Relaxed point defects in ZnTi4N3 (P63/mmc)

Each is one defect in a periodic cell, named by the atoms that it adds and removes. Nearby atoms may have rearranged, and its site needn't be the most stable one. Unless it was free, the lattice is the bulk crystal's, which may come from another functional.

Hf in place of one Zn atom (HfN54Ti72Zn17), relaxed in r2SCAN:
144
Lattice="-8.9784 0 0 4.4892 -7.7755 0 0 0 23.1327" pbc="T T T"
Ti -4.489 -6.048 1.194
Ti -1.492 -6.049 1.213
Ti 1.492 -6.049 1.213
Ti -5.986 -3.451 1.213
Ti -2.992 -3.451 1.213
Ti 0 -3.456 1.198
Ti -7.478 -0.867 1.213
Ti -1.5 -0.867 1.213
Ti -4.489 -0.864 1.25
N -2.992 -6.912 2.401
N 2.992 -6.912 2.401
N -4.489 -4.319 2.401
N -1.492 -4.317 2.412
N 1.492 -4.317 2.412
N 0 -1.733 2.412
N 0 -6.919 2.457
N -5.979 -1.724 2.457
N -3 -1.724 2.457
Ti -2.989 -5.182 3.518
Ti 0 -5.171 3.528
Ti 2.989 -5.182 3.518
Ti -1.485 -2.598 3.528
Ti 1.485 -2.598 3.528
Ti 0 -0.004 3.518
Ti -1.527 -7.758 3.593
Ti 1.527 -7.758 3.593
Ti -4.489 -2.627 3.593
Hf -4.489 -6.048 5.783
Zn -1.438 -5.921 5.783
Zn 1.438 -5.921 5.783
Zn -6.125 -3.468 5.783
Zn -2.854 -3.468 5.783
Zn 0 -3.456 5.783
Zn -7.562 -0.978 5.783
Zn -1.416 -0.978 5.783
Zn -4.489 -0.864 5.783
Ti -1.527 -7.758 7.973
Ti 1.527 -7.758 7.973
Ti -2.989 -5.182 8.048
Ti 0 -5.171 8.038
Ti 2.989 -5.182 8.048
Ti -4.489 -2.627 7.973
Ti -1.485 -2.598 8.038
Ti 1.485 -2.598 8.038
Ti 0 -0.004 8.048
N 0 -6.919 9.11
N -5.979 -1.724 9.11
N -3 -1.724 9.11
N -2.992 -6.912 9.165
N 2.992 -6.912 9.165
N -4.489 -4.319 9.165
N -1.492 -4.317 9.154
N 1.492 -4.317 9.154
N 0 -1.733 9.154
Ti -4.489 -0.864 10.316
Ti -4.489 -6.048 10.372
Ti -1.492 -6.049 10.354
Ti 1.492 -6.049 10.354
Ti -5.986 -3.451 10.354
Ti -2.992 -3.451 10.354
Ti 0 -3.456 10.369
Ti -7.478 -0.867 10.354
Ti -1.5 -0.867 10.354
N -2.99 -5.182 11.599
N 0 -5.188 11.599
N 2.99 -5.182 11.599
N -7.478 -2.589 11.599
N -4.489 -2.587 11.586
N -1.501 -2.589 11.599
N -5.981 -0.003 11.586
N -2.997 -0.003 11.586
N 0 -0.003 11.599
Ti -2.991 -6.912 12.845
Ti 0 -6.915 12.84
Ti 2.991 -6.912 12.845
Ti -4.489 -4.318 12.845
Ti -1.498 -4.321 12.846
Ti 1.498 -4.321 12.846
Ti -5.982 -1.726 12.84
Ti -2.996 -1.726 12.84
Ti 0 -1.726 12.846
N -4.489 -6.048 14.054
N -1.496 -6.048 14.056
N 1.496 -6.048 14.056
N -5.985 -3.455 14.056
N -2.993 -3.455 14.056
N 0 -3.456 14.057
N -7.481 -0.864 14.056
N -4.489 -0.864 14.055
N -1.497 -0.864 14.056
Ti 4.489 -7.774 15.166
Ti -2.994 -5.184 15.166
Ti 0 -5.184 15.163
Ti 2.994 -5.184 15.166
Ti -4.489 -2.591 15.164
Ti -1.497 -2.591 15.163
Ti 1.497 -2.591 15.163
Ti -5.985 0 15.164
Ti -2.993 0 15.164
Zn -2.987 -6.915 17.35
Zn 0 -6.912 17.35
Zn 2.987 -6.915 17.35
Zn -4.489 -4.313 17.35
Zn -1.495 -4.319 17.35
Zn 1.495 -4.319 17.35
Zn -5.985 -1.727 17.35
Zn -2.994 -1.727 17.35
Zn 0 -1.73 17.35
Ti 4.489 -7.774 19.533
Ti -2.994 -5.184 19.533
Ti 0 -5.184 19.536
Ti 2.994 -5.184 19.533
Ti -4.489 -2.591 19.535
Ti -1.497 -2.591 19.536
Ti 1.497 -2.591 19.536
Ti -5.985 0 19.535
Ti -2.993 0 19.535
N -4.489 -6.048 20.645
N -1.496 -6.048 20.643
N 1.496 -6.048 20.643
N -5.985 -3.455 20.643
N -2.993 -3.455 20.643
N 0 -3.456 20.642
N -7.481 -0.864 20.643
N -4.489 -0.864 20.644
N -1.497 -0.864 20.643
Ti -2.991 -6.912 21.854
Ti 0 -6.915 21.859
Ti 2.991 -6.912 21.854
Ti -4.489 -4.318 21.854
Ti -1.498 -4.321 21.854
Ti 1.498 -4.321 21.854
Ti -5.982 -1.726 21.859
Ti -2.996 -1.726 21.859
Ti 0 -1.726 21.854
N -2.99 -5.182 23.1
N 0 -5.188 23.1
N 2.99 -5.182 23.1
N -7.478 -2.589 23.1
N -4.489 -2.587 23.113
N -1.501 -2.589 23.1
N -5.981 -0.003 23.113
N -2.997 -0.003 23.113
N 0 -0.003 23.1

Hf in place of one Ti atom (HfN54Ti71Zn18), relaxed in r2SCAN:
144
Lattice="-8.9784 0 0 4.4892 -7.7755 0 0 0 23.1327" pbc="T T T"
N 0 0 -0.002
Ti -4.489 -6.06 1.243
Ti -1.478 -6.037 1.234
Ti 1.478 -6.037 1.234
Ti 0 -3.476 1.234
Ti -5.974 -3.449 1.232
Ti -3.004 -3.449 1.232
Ti -7.493 -0.858 1.243
Ti -4.489 -0.877 1.232
Ti -1.485 -0.858 1.243
N 0 -6.893 2.443
N -4.489 -4.304 2.448
N -1.481 -4.329 2.443
N 1.481 -4.329 2.443
N -5.972 -1.736 2.448
N -3.006 -1.736 2.448
N -2.998 -6.915 2.453
N 2.998 -6.915 2.453
N 0 -1.721 2.453
Ti -5.991 -5.167 3.53
Ti -2.987 -5.167 3.53
Ti -7.471 -2.605 3.53
Ti -1.508 -2.605 3.53
Ti -5.969 -0.003 3.53
Ti -3.01 -0.003 3.53
Ti 0 -5.184 3.653
Ti -4.489 -2.592 3.656
Hf 0 0 3.868
Zn -1.911 -6.287 5.774
Zn 1.911 -6.287 5.774
Zn -4.489 -5.507 5.797
Zn -6.382 -3.685 5.785
Zn -2.597 -3.685 5.785
Zn 0 -2.976 5.774
Zn -7.014 -1.134 5.797
Zn -1.965 -1.134 5.797
Zn -4.489 -0.406 5.785
Ti 0 -5.184 7.898
Ti -4.489 -2.592 7.893
Ti 0 0 7.905
Ti -2.992 -5.184 8.035
Ti 2.992 -5.184 8.035
Ti -1.496 -2.592 8.035
Ti 1.496 -2.592 8.035
Ti -5.986 0.001 8.035
Ti -2.993 0.001 8.035
N -3.006 -6.919 9.111
N 0 -6.898 9.113
N 3.006 -6.919 9.111
N -4.489 -4.305 9.115
N -1.485 -4.326 9.113
N 1.485 -4.326 9.113
N -5.973 -1.735 9.115
N -3.006 -1.735 9.115
N 0 -1.713 9.111
Ti -4.489 -6.062 10.328
Ti -1.486 -6.042 10.328
Ti 1.486 -6.042 10.328
Ti 0 -3.468 10.328
Ti -5.974 -3.449 10.328
Ti -3.004 -3.449 10.328
Ti -7.494 -0.857 10.328
Ti -4.489 -0.877 10.328
Ti -1.484 -0.857 10.328
N -2.993 -5.184 11.572
N 0 -5.184 11.571
N 2.993 -5.184 11.572
N -4.489 -2.592 11.571
N -1.496 -2.592 11.572
N 1.496 -2.592 11.572
N -5.985 0 11.572
N -2.993 0 11.572
N 0 0 11.573
Ti -3.001 -6.916 12.82
Ti 0 -6.902 12.819
Ti 3.001 -6.916 12.82
Ti -4.489 -4.31 12.82
Ti -1.488 -4.325 12.819
Ti 1.488 -4.325 12.819
Ti -5.977 -1.733 12.82
Ti -3.001 -1.733 12.82
Ti 0 -1.718 12.82
N -4.489 -6.058 14.035
N -1.487 -6.042 14.035
N 1.487 -6.042 14.035
N -5.977 -3.451 14.036
N -3.002 -3.451 14.036
N 0 -3.466 14.035
N -7.491 -0.859 14.035
N -4.489 -0.874 14.036
N -1.487 -0.859 14.035
Ti -2.993 -5.183 15.12
Ti 2.993 -5.183 15.12
Ti -1.497 -2.592 15.12
Ti 1.497 -2.592 15.12
Ti -5.986 0 15.12
Ti -2.993 0 15.12
Ti 0 -5.184 15.215
Ti -4.489 -2.592 15.215
Ti 0 0 15.217
Zn 0 -7.207 17.348
Zn -2.735 -6.763 17.348
Zn 2.735 -6.763 17.348
Zn -4.489 -4.614 17.348
Zn -1.752 -4.172 17.348
Zn 1.752 -4.172 17.348
Zn 0 -2.026 17.348
Zn -6.241 -1.581 17.348
Zn -2.738 -1.581 17.348
Ti 0 -5.184 19.478
Ti -4.489 -2.592 19.478
Ti 0 0 19.479
Ti -2.992 -5.184 19.577
Ti 2.992 -5.184 19.577
Ti -1.496 -2.592 19.577
Ti 1.496 -2.592 19.577
Ti -5.986 0.001 19.577
Ti -2.992 0.001 19.577
N -4.489 -6.059 20.662
N -1.488 -6.043 20.661
N 1.488 -6.043 20.661
N -5.977 -3.451 20.66
N -3.002 -3.451 20.66
N 0 -3.466 20.661
N -7.491 -0.858 20.662
N -4.489 -0.874 20.66
N -1.487 -0.858 20.662
Ti -3.003 -6.918 21.88
Ti 0 -6.901 21.876
Ti 3.003 -6.918 21.88
Ti -4.489 -4.309 21.874
Ti -1.487 -4.325 21.876
Ti 1.487 -4.325 21.876
Ti -5.977 -1.733 21.874
Ti -3.002 -1.733 21.874
Ti 0 -1.716 21.88
N -5.983 -5.185 23.124
N -2.995 -5.185 23.124
N 0 -5.184 23.119
N -7.482 -2.589 23.124
N -4.489 -2.592 23.121
N -1.497 -2.589 23.124
N -5.988 -0.002 23.124
N -2.991 -0.002 23.124

Hf in place of one N atom (HfN53Ti72Zn18), relaxed in r2SCAN:
144
Lattice="-8.9784 0 0 4.4892 -7.7755 0 0 0 23.1327" pbc="T T T"
N -2.977 -5.233 0.024
N 0.019 -5.229 0.014
N 2.997 -5.228 0.017
N -4.481 -2.633 0.023
N -1.476 -2.637 0.016
N 1.509 -2.639 0.002
N -5.972 -0.049 0.015
N -2.976 -0.043 0.021
N 0.015 -0.048 0.011
Ti -4.476 -6.094 1.27
Ti -1.483 -6.092 1.264
Ti 1.512 -6.09 1.262
Ti -5.975 -3.5 1.262
Ti -2.978 -3.501 1.271
Ti 0.016 -3.499 1.264
Ti -7.468 -0.911 1.26
Ti -4.476 -0.909 1.27
Ti -1.479 -0.909 1.265
N -2.979 -6.957 2.475
N 0.014 -6.955 2.475
N 3.006 -6.956 2.476
N -4.476 -4.364 2.476
N -1.482 -4.365 2.477
N 1.51 -4.363 2.475
N -5.973 -1.773 2.475
N -2.977 -1.772 2.478
N 0.015 -1.773 2.475
Ti -2.978 -5.229 3.585
Ti 0.014 -5.228 3.583
Ti 3.006 -5.227 3.585
Ti -4.477 -2.636 3.583
Ti -1.481 -2.636 3.582
Ti 1.51 -2.636 3.585
Ti -5.973 -0.044 3.581
Ti -2.979 -0.043 3.582
Ti 0.015 -0.045 3.581
Zn -4.479 -6.095 5.762
Zn -1.476 -6.095 5.763
Zn 1.511 -6.087 5.763
Zn -5.965 -3.499 5.763
Zn -2.983 -3.491 5.763
Zn 0.014 -3.502 5.769
Zn -7.467 -0.895 5.763
Zn -4.479 -0.905 5.758
Zn -1.48 -0.901 5.763
Ti -2.98 -5.224 7.941
Ti 0.015 -5.231 7.947
Ti 3.01 -5.223 7.943
Ti -7.458 -2.625 7.946
Ti -4.475 -2.626 7.937
Ti -1.488 -2.625 7.948
Ti -5.968 -0.039 7.939
Ti -2.981 -0.039 7.939
Ti 0.015 -0.036 7.946
N -2.979 -6.949 9.042
N 3.008 -6.948 9.042
N -4.476 -4.358 9.04
N -1.474 -4.354 9.042
N 1.504 -4.352 9.043
N -2.977 -1.764 9.048
N 0.016 -1.773 9.044
N 0.015 -6.949 9.052
N -5.972 -1.765 9.051
Ti -4.476 -6.086 10.279
Ti -1.489 -6.077 10.261
Ti 1.521 -6.075 10.262
Ti -5.979 -3.5 10.258
Ti -2.973 -3.502 10.251
Ti 0.016 -3.491 10.261
Ti -7.478 -0.9 10.262
Ti -4.476 -0.902 10.27
Ti -1.468 -0.897 10.258
N -2.982 -5.227 11.507
N 0.019 -5.218 11.506
N 3.005 -5.222 11.516
N -4.481 -2.621 11.498
N -1.473 -2.628 11.506
N 1.506 -2.629 11.518
N -5.969 -0.041 11.507
N -2.976 -0.034 11.502
N 0.018 -0.031 11.52
Ti -4.477 -4.291 12.643
Ti -2.92 -6.985 12.689
Ti 2.959 -6.978 12.687
Ti -1.482 -4.363 12.741
Ti -2.969 -1.76 12.733
Ti 0.014 -6.939 12.76
Ti 1.507 -4.355 12.771
Ti -5.991 -1.76 12.769
Ti 0.021 -1.743 12.778
N -1.469 -6.097 13.943
N -2.989 -3.502 13.887
N 1.508 -6.08 13.961
N -5.997 -3.488 13.958
N 0.005 -3.489 13.985
N -7.48 -0.894 13.978
N -4.467 -0.901 13.96
N -1.463 -0.893 13.955
Ti -2.969 -5.227 15.009
Ti -4.465 -2.67 15.019
Ti -1.544 -2.635 15.039
Ti -4.471 -7.756 15.121
Ti 0.002 -5.245 15.102
Ti 2.989 -5.203 15.092
Ti -5.964 -0.047 15.094
Ti -2.946 -0.039 15.055
Ti 1.491 -2.607 15.161
Zn 0.297 -7.045 17.319
Zn 2.929 -6.842 17.336
Zn -1.992 -6.253 17.334
Hf -4.186 -4.538 17.31
Zn 1.578 -4.502 17.321
Zn -1.134 -4.003 17.318
Zn -5.715 -2.191 17.32
Zn -3.168 -1.757 17.315
Zn -0.671 -1.533 17.317
Zn -7.49 -0.63 17.329
Ti 0.004 -5.256 19.545
Ti 1.492 -2.623 19.491
Ti -5.961 -5.222 19.573
Ti -4.459 -2.66 19.618
Ti -1.534 -2.644 19.606
Ti -5.949 -0.064 19.553
Ti -2.961 -0.059 19.589
Ti -8.966 -0.009 19.552
Ti -2.965 -5.226 19.652
N -4.479 -6.087 20.728
N -1.467 -6.111 20.712
N 1.508 -6.095 20.69
N -5.991 -3.493 20.694
N 0.007 -3.503 20.663
N -7.47 -0.911 20.679
N -4.467 -0.911 20.702
N -1.468 -0.908 20.7
N -2.984 -3.504 20.758
Ti -2.979 -6.966 21.905
Ti 0.012 -6.96 21.906
Ti 3.01 -6.957 21.907
Ti -4.477 -4.37 21.94
Ti -1.469 -4.366 21.918
Ti 1.498 -4.361 21.886
Ti -5.975 -1.766 21.896
Ti -2.98 -1.769 21.929
Ti 0.021 -1.775 21.884

Ta in place of one Zn atom (N54TaTi72Zn17), relaxed in r2SCAN:
144
Lattice="-8.9784 0 0 4.4892 -7.7755 0 0 0 23.1327" pbc="T T T"
Ti -4.489 -6.048 1.215
Ti -1.492 -6.046 1.228
Ti 1.492 -6.046 1.228
Ti -5.989 -3.453 1.228
Ti -2.989 -3.453 1.228
Ti 0 -3.456 1.215
Ti -7.481 -0.869 1.228
Ti -1.497 -0.869 1.228
Ti -4.489 -0.864 1.253
N -2.994 -6.911 2.424
N 2.994 -6.911 2.424
N -4.489 -4.321 2.424
N -1.495 -4.319 2.434
N 1.495 -4.319 2.434
N 0 -1.73 2.434
N 0 -6.918 2.466
N -5.98 -1.725 2.466
N -2.998 -1.725 2.466
Ti 0 -5.173 3.544
Ti -1.487 -2.597 3.544
Ti 1.487 -2.597 3.544
Ti -4.489 -7.764 3.567
Ti -1.521 -7.761 3.596
Ti 1.521 -7.761 3.596
Ti -5.976 -5.189 3.567
Ti -3.002 -5.189 3.567
Ti -4.489 -2.62 3.596
Ta -4.489 -6.048 5.783
Zn -1.476 -5.947 5.783
Zn 1.476 -5.947 5.783
Zn -6.082 -3.489 5.783
Zn -2.896 -3.489 5.783
Zn 0 -3.456 5.783
Zn -7.559 -0.931 5.783
Zn -4.489 -0.864 5.783
Zn -1.419 -0.931 5.783
Ti -4.489 -7.764 8
Ti -1.521 -7.761 7.97
Ti 1.521 -7.761 7.97
Ti -5.976 -5.189 8
Ti -3.002 -5.189 8
Ti 0 -5.173 8.022
Ti -4.489 -2.62 7.97
Ti -1.487 -2.597 8.022
Ti 1.487 -2.597 8.022
N -2.994 -6.911 9.143
N 0 -6.918 9.1
N 2.994 -6.911 9.143
N -4.489 -4.321 9.143
N -1.495 -4.319 9.133
N 1.495 -4.319 9.133
N -5.98 -1.725 9.1
N -2.998 -1.725 9.1
N 0 -1.73 9.133
Ti -1.492 -6.046 10.338
Ti 1.492 -6.046 10.338
Ti -5.989 -3.453 10.338
Ti -2.989 -3.453 10.338
Ti -7.481 -0.869 10.338
Ti -4.489 -0.864 10.314
Ti -1.497 -0.869 10.338
Ti -4.489 -6.048 10.351
Ti 0 -3.456 10.351
N -2.991 -5.183 11.583
N 0 -5.187 11.584
N 2.991 -5.183 11.583
N -7.479 -2.59 11.584
N -4.489 -2.59 11.574
N -1.5 -2.59 11.584
N -5.984 -0.001 11.574
N -2.995 -0.001 11.574
N 0 -0.002 11.583
Ti -2.992 -6.912 12.832
Ti 0 -6.915 12.83
Ti 2.992 -6.912 12.832
Ti -4.489 -4.319 12.832
Ti -1.498 -4.321 12.834
Ti 1.498 -4.321 12.834
Ti -5.983 -1.726 12.83
Ti -2.996 -1.726 12.83
Ti 0 -1.726 12.834
N -4.489 -6.048 14.043
N -1.496 -6.048 14.046
N 1.496 -6.048 14.046
N -5.985 -3.456 14.046
N -2.993 -3.456 14.046
N 0 -3.456 14.047
N -7.482 -0.864 14.046
N -4.489 -0.864 14.047
N -1.497 -0.864 14.046
Ti 4.489 -7.775 15.157
Ti -2.993 -5.184 15.157
Ti 0 -5.184 15.155
Ti 2.993 -5.184 15.157
Ti -4.489 -2.592 15.155
Ti -1.496 -2.592 15.155
Ti 1.496 -2.592 15.155
Ti -5.985 0 15.155
Ti -2.993 0 15.155
Zn -2.988 -6.914 17.35
Zn 0 -6.912 17.35
Zn 2.988 -6.914 17.35
Zn -4.489 -4.314 17.35
Zn -1.496 -4.319 17.35
Zn 1.496 -4.319 17.35
Zn -5.985 -1.728 17.35
Zn -2.993 -1.728 17.35
Zn 0 -1.729 17.35
Ti 4.489 -7.775 19.542
Ti -2.993 -5.184 19.542
Ti 0 -5.184 19.544
Ti 2.993 -5.184 19.542
Ti -4.489 -2.592 19.544
Ti -1.496 -2.592 19.544
Ti 1.496 -2.592 19.544
Ti -5.985 0 19.544
Ti -2.993 0 19.544
N -4.489 -6.048 20.656
N -1.496 -6.048 20.653
N 1.496 -6.048 20.653
N -5.985 -3.456 20.653
N -2.993 -3.456 20.653
N 0 -3.456 20.652
N -7.482 -0.864 20.653
N -4.489 -0.864 20.653
N -1.497 -0.864 20.653
Ti -2.992 -6.912 21.867
Ti 0 -6.915 21.869
Ti 2.992 -6.912 21.867
Ti -4.489 -4.319 21.867
Ti -1.498 -4.321 21.865
Ti 1.498 -4.321 21.865
Ti -5.983 -1.726 21.869
Ti -2.996 -1.726 21.869
Ti 0 -1.726 21.865
N -2.991 -5.183 23.116
N 0 -5.187 23.115
N 2.991 -5.183 23.116
N -7.479 -2.59 23.115
N -4.489 -2.59 23.125
N -1.5 -2.59 23.115
N -5.984 -0.001 23.125
N -2.995 -0.001 23.125
N 0 -0.002 23.116

Ta in place of one Ti atom (N54TaTi71Zn18), relaxed in r2SCAN:
144
Lattice="-8.9784 0 0 4.4892 -7.7755 0 0 0 23.1327" pbc="T T T"
N -5.984 -5.184 0
N -2.995 -5.184 0
N 0 -5.184 0.003
N -7.481 -2.59 0
N -4.489 -2.592 -0.001
N -1.497 -2.59 0
N -5.987 -0.001 0
N -2.992 -0.001 0
N 0 0 0.004
Ti -4.489 -6.054 1.245
Ti -5.976 -3.451 1.246
Ti -3.002 -3.451 1.246
Ti -7.487 -0.861 1.245
Ti -4.489 -0.874 1.246
Ti -1.491 -0.861 1.245
Ti -1.487 -6.042 1.25
Ti 1.487 -6.042 1.25
Ti 0 -3.467 1.25
N -2.991 -6.911 2.453
N 0 -6.9 2.464
N 2.991 -6.911 2.453
N -4.489 -4.309 2.466
N -1.486 -4.326 2.464
N 1.486 -4.326 2.464
N -5.977 -1.733 2.466
N -3.002 -1.733 2.466
N 0 -1.73 2.453
Ti -5.985 -5.181 3.556
Ti -2.994 -5.181 3.556
Ti 0 -5.184 3.644
Ti -7.479 -2.592 3.556
Ti -4.489 -2.592 3.643
Ti -1.499 -2.592 3.556
Ti -5.984 -0.002 3.556
Ti -2.994 -0.002 3.556
Ta 0 0 3.726
Zn -1.754 -6.196 5.785
Zn 1.754 -6.196 5.785
Zn -4.489 -5.793 5.796
Zn -6.233 -3.599 5.785
Zn -2.745 -3.599 5.785
Zn 0 -3.158 5.785
Zn -7.261 -0.991 5.796
Zn -1.717 -0.991 5.796
Zn -4.489 -0.578 5.785
Ti 0 -5.184 7.92
Ti -4.489 -2.592 7.925
Ti 0 0 7.9
Ti -2.992 -5.181 8.016
Ti 2.992 -5.181 8.016
Ti -1.498 -2.593 8.016
Ti 1.498 -2.593 8.016
Ti -5.983 -0.001 8.016
Ti -2.995 -0.001 8.016
N -3.002 -6.917 9.097
N 0 -6.9 9.102
N 3.002 -6.917 9.097
N -4.489 -4.31 9.102
N -1.486 -4.325 9.102
N 1.486 -4.325 9.102
N -5.977 -1.733 9.102
N -3.001 -1.733 9.102
N 0 -1.718 9.097
Ti -4.489 -6.059 10.315
Ti -1.488 -6.043 10.318
Ti 1.488 -6.043 10.318
Ti -5.978 -3.451 10.319
Ti -3.001 -3.451 10.319
Ti 0 -3.465 10.318
Ti -7.492 -0.858 10.315
Ti -4.489 -0.873 10.319
Ti -1.487 -0.858 10.315
N -2.993 -5.184 11.565
N 0 -5.184 11.565
N 2.993 -5.184 11.565
N -4.489 -2.592 11.566
N -1.496 -2.591 11.565
N 1.496 -2.591 11.565
N -5.986 0 11.565
N -2.992 0 11.565
N 0 0 11.564
Ti -3.002 -6.917 12.811
Ti 0 -6.901 12.812
Ti 3.002 -6.917 12.811
Ti -4.489 -4.31 12.812
Ti -1.488 -4.325 12.812
Ti 1.488 -4.325 12.812
Ti -5.977 -1.733 12.812
Ti -3.001 -1.733 12.812
Ti 0 -1.718 12.811
N -4.489 -6.059 14.027
N -1.487 -6.042 14.028
N 1.487 -6.042 14.028
N -5.976 -3.45 14.028
N -3.002 -3.45 14.028
N 0 -3.467 14.028
N -7.492 -0.858 14.027
N -4.489 -0.875 14.028
N -1.487 -0.858 14.027
Ti -2.993 -5.184 15.114
Ti 2.993 -5.184 15.114
Ti -1.496 -2.592 15.114
Ti 1.496 -2.592 15.114
Ti -5.986 0 15.114
Ti -2.993 0 15.114
Ti 0 -5.184 15.214
Ti -4.489 -2.592 15.214
Ti 0 0 15.214
Zn 0 -7.234 17.349
Zn -2.715 -6.751 17.348
Zn 2.715 -6.751 17.348
Zn -4.489 -4.639 17.349
Zn -1.776 -4.158 17.349
Zn 1.776 -4.158 17.349
Zn 0 -2.049 17.348
Zn -6.262 -1.568 17.349
Zn -2.716 -1.568 17.349
Ti 0 -5.184 19.485
Ti -4.489 -2.592 19.483
Ti 0 0 19.48
Ti -2.993 -5.185 19.584
Ti 2.993 -5.185 19.584
Ti -1.496 -2.592 19.584
Ti 1.496 -2.592 19.584
Ti -5.986 0.001 19.584
Ti -2.992 0.001 19.584
N -4.489 -6.059 20.669
N -1.487 -6.042 20.669
N 1.487 -6.042 20.669
N -5.976 -3.45 20.668
N -3.002 -3.45 20.668
N 0 -3.467 20.669
N -7.492 -0.858 20.669
N -4.489 -0.875 20.668
N -1.486 -0.858 20.669
Ti -3.003 -6.917 21.887
Ti 0 -6.903 21.885
Ti 3.003 -6.917 21.887
Ti -4.489 -4.308 21.884
Ti -1.489 -4.324 21.885
Ti 1.489 -4.324 21.885
Ti -5.975 -1.734 21.884
Ti -3.003 -1.734 21.884
Ti 0 -1.716 21.887

Ta in place of one N atom (N53TaTi72Zn18), relaxed in r2SCAN:
144
Lattice="-8.9784 0 0 4.4892 -7.7755 0 0 0 23.1327" pbc="T T T"
N -2.976 -5.231 0.011
N 0.021 -5.228 0.003
N 3.001 -5.226 0.004
N -4.478 -2.632 0.012
N -1.475 -2.635 0.005
N -5.969 -0.046 0.003
N -2.974 -0.04 0.008
N 0.017 -0.044 -0.001
Ti -4.474 -6.092 1.258
Ti -1.481 -6.09 1.255
Ti 1.515 -6.089 1.251
Ti -5.972 -3.499 1.253
Ti -2.976 -3.499 1.26
Ti 0.019 -3.497 1.255
Ti -7.466 -0.91 1.252
Ti -4.474 -0.907 1.26
Ti -1.476 -0.907 1.256
N -2.977 -6.955 2.467
N 0.016 -6.953 2.466
N 3.009 -6.954 2.468
N -4.474 -4.363 2.468
N -1.479 -4.363 2.469
N 1.513 -4.362 2.467
N -5.971 -1.771 2.467
N -2.974 -1.77 2.469
N 0.018 -1.771 2.468
Ti -2.975 -5.227 3.579
Ti 0.017 -5.227 3.576
Ti 3.008 -5.226 3.577
Ti -4.474 -2.634 3.577
Ti -1.478 -2.635 3.574
Ti 1.513 -2.634 3.578
Ti -5.97 -0.042 3.574
Ti -2.978 -0.041 3.575
Ti 0.017 -0.043 3.574
Zn -4.477 -6.091 5.762
Zn -1.475 -6.095 5.763
Zn 1.515 -6.087 5.763
Zn -5.962 -3.498 5.763
Zn -2.978 -3.489 5.763
Zn 0.015 -3.499 5.769
Zn -7.462 -0.895 5.763
Zn -4.477 -0.902 5.757
Zn -1.48 -0.902 5.763
Ti -2.977 -5.223 7.948
Ti 3.013 -5.223 7.95
Ti -4.472 -2.624 7.943
Ti -5.965 -0.039 7.946
Ti -2.978 -0.038 7.946
Ti 0.018 -5.23 7.955
Ti -7.455 -2.625 7.953
Ti -1.486 -2.625 7.956
Ti 0.018 -0.034 7.952
N -4.472 -4.357 9.048
N -2.976 -6.948 9.05
N 0.018 -6.948 9.06
N 3.011 -6.948 9.05
N -1.471 -4.353 9.05
N 1.508 -4.352 9.051
N -5.968 -1.764 9.059
N -2.974 -1.763 9.057
N 0.019 -1.772 9.051
Ti -4.472 -6.086 10.29
Ti -1.487 -6.076 10.27
Ti 1.524 -6.074 10.272
Ti -5.976 -3.5 10.266
Ti -2.97 -3.502 10.262
Ti 0.019 -3.49 10.27
Ti -7.475 -0.9 10.27
Ti -4.474 -0.902 10.28
Ti -1.465 -0.897 10.268
N -2.98 -5.226 11.521
N 0.022 -5.219 11.518
N 3.009 -5.221 11.528
N -4.478 -2.621 11.509
N -1.472 -2.628 11.517
N 1.51 -2.628 11.528
N -8.958 -0.03 11.529
N -5.966 -0.039 11.518
N -2.972 -0.032 11.515
Ti -2.915 -6.986 12.701
Ti 2.961 -6.977 12.702
Ti -4.476 -4.289 12.657
Ti -2.967 -1.756 12.746
Ti 0.019 -6.939 12.774
Ti -1.477 -4.364 12.754
Ti 1.513 -4.355 12.782
Ti -5.986 -1.76 12.778
Ti 0.022 -1.739 12.785
N -2.988 -3.504 13.903
N -1.47 -6.094 13.959
N 1.515 -6.077 13.978
N -5.992 -3.488 13.971
N 0.007 -3.489 13.994
N -7.477 -0.89 13.986
N -4.462 -0.903 13.974
N -1.458 -0.889 13.969
Ti -4.463 -2.679 15.045
Ti -1.541 -2.636 15.048
Ti -4.463 -7.752 15.143
Ti -5.977 -5.194 15.131
Ti -2.969 -5.212 15.06
Ti 0.005 -5.242 15.109
Ti -5.959 -0.05 15.103
Ti -2.941 -0.039 15.075
Ti 1.491 -2.604 15.155
Zn 0.252 -7.026 17.318
Zn 2.941 -6.815 17.336
Zn -2.115 -6.296 17.337
Ta -4.234 -4.538 17.317
Zn 1.558 -4.481 17.322
Zn -1.225 -4.041 17.318
Zn -5.733 -2.26 17.32
Zn -3.187 -1.795 17.315
Zn -0.703 -1.534 17.318
Zn -7.489 -0.719 17.329
Ti 0.006 -5.252 19.539
Ti -5.946 -5.211 19.536
Ti 1.489 -2.619 19.496
Ti -5.947 -0.066 19.544
Ti -8.958 -0.003 19.533
Ti -2.973 -5.214 19.61
Ti -4.459 -2.67 19.592
Ti -1.533 -2.644 19.598
Ti -2.957 -0.059 19.57
N -4.475 -6.082 20.712
N -1.468 -6.108 20.695
N 1.511 -6.092 20.674
N -5.988 -3.491 20.681
N -2.985 -3.503 20.743
N 0.008 -3.502 20.656
N -7.468 -0.907 20.671
N -4.464 -0.911 20.688
N -1.465 -0.904 20.684
Ti -2.974 -6.964 21.891
Ti 0.015 -6.959 21.892
Ti 3.01 -6.954 21.891
Ti -4.475 -4.368 21.924
Ti -1.466 -4.367 21.905
Ti 1.502 -4.36 21.876
Ti -5.97 -1.764 21.887
Ti -2.979 -1.763 21.916
Ti 0.021 -1.771 21.877
N 1.512 -2.637 23.125
